Relaxed structures from a DFT study of gaseous CoF; name: cobalt monofluoride

They can include metastable forms and fragments. An ion may have rearranged or come apart. Learned potentials proposed many of the starting structures.

The neutral form of CoF (1 Co and 1 F atoms, triplet), relaxed in ωB97X-D3(BJ):
2
pbc="F F F"
Co 0.584 0.636 0.174
F -0.584 -0.636 -0.174

The cation of CoF (1 Co and 1 F atoms, charge +1, quartet), relaxed in ωB97X-D3(BJ):
2
pbc="F F F"
Co 0.543 0.629 0.151
F -0.543 -0.629 -0.151

The anion of CoF (1 Co and 1 F atoms, charge -1, quartet), relaxed in ωB97X-D3(BJ):
2
pbc="F F F"
Co 0.595 0.689 0.165
F -0.595 -0.689 -0.165
